Relaxed structures: In0.5Ga0.5P0.75Sb0.25/AlP on GaAs(001)

Each layer is strained to the substrate's lattice, and an alloy is one quasirandom cell.

A superlattice of the two layers (Al24Ga12In12P43Sb5), relaxed in r2SCAN:
96
Lattice="7.9917 0 0 0 7.9917 0 0 0 33.764" pbc="T T T"
In 0.087 7.966 0.754
In 3.926 7.969 0.761
Ga 4.003 4.013 0.87
In 7.951 4.018 0.895
P 2.094 4.083 2.262
P 5.871 4.002 2.399
P 2 7.875 2.368
Sb 6.005 0.006 2.514
In 1.997 2.014 3.722
Ga 2.032 5.944 3.73
Ga 5.949 2.171 3.913
Ga 5.949 5.832 3.913
P 0.054 5.862 5.104
P 7.927 2.124 5.214
P 3.93 5.966 5.214
P 4.015 2.02 5.257
Ga 3.921 0.009 6.549
Ga 0.117 4.027 6.59
Ga 3.888 3.986 6.564
In 0.053 7.955 6.589
P 2.022 3.963 7.957
P 2.118 0.047 8.057
Sb 5.979 4.029 8.106
Sb 5.855 7.941 8.261
In 2.136 5.951 9.492
In 2.063 2.064 9.649
Ga 5.758 5.923 9.83
In 6.001 2.05 10.015
Sb 7.945 5.975 11.141
P 0.143 2.062 11.323
P 3.955 5.832 11.301
P 3.915 2.139 11.428
In 3.903 7.943 12.708
In 0.162 0.083 12.843
Ga 3.977 4.019 12.892
In 0.003 3.962 12.987
P 5.878 3.985 14.417
P 2.115 4.09 14.365
P 2.069 7.883 14.441
Sb 5.983 0.03 14.467
In 2.046 2.01 15.815
Ga 2.031 5.965 15.815
Ga 5.943 2.151 15.932
Ga 5.98 5.858 15.882
P 0.022 5.949 17.172
P 3.991 5.967 17.222
P 4.066 2.032 17.346
P 7.921 2.04 17.251
Al 7.974 7.976 18.497
Al 0.012 4.013 18.571
Al 3.994 4.027 18.612
Al 4.022 7.969 18.552
P 1.988 7.988 19.834
P 1.993 4.004 19.907
P 6.009 4.019 19.901
P 6.012 7.97 19.875
Al 1.997 1.987 21.19
Al 6.003 1.996 21.189
Al 1.993 6.009 21.203
Al 6.006 5.999 21.227
P 0.004 1.994 22.521
P 3.999 1.993 22.512
P 0.009 6 22.542
P 3.993 6 22.527
Al 3.998 0.003 23.848
Al 0.006 3.993 23.849
Al 3.995 3.994 23.844
Al 0.004 0.005 23.854
P 2.001 0.002 25.172
P 5.996 0.001 25.167
P 2 3.994 25.177
P 5.997 3.995 25.172
Al 1.998 1.993 26.497
Al 5.998 1.992 26.493
Al 1.997 5.998 26.497
Al 5.998 6 26.493
P 0.001 1.983 27.823
P 3.999 1.989 27.808
P 0 6.007 27.828
P 4 6.002 27.813
Al 3.994 0.003 29.148
Al 4.004 3.992 29.112
Al 7.988 3.991 29.123
Al 0.003 0.002 29.182
P 2.005 3.99 30.413
P 5.991 3.984 30.44
P 2.02 0.003 30.508
P 5.972 0.007 30.495
Al 2.016 2.046 31.791
Al 5.975 2.02 31.812
Al 2.017 5.943 31.775
Al 5.975 5.968 31.772
P 7.988 5.951 33.02
P 0.011 2.035 33.067
P 4.001 5.865 33.117
P 3.985 2.119 33.157
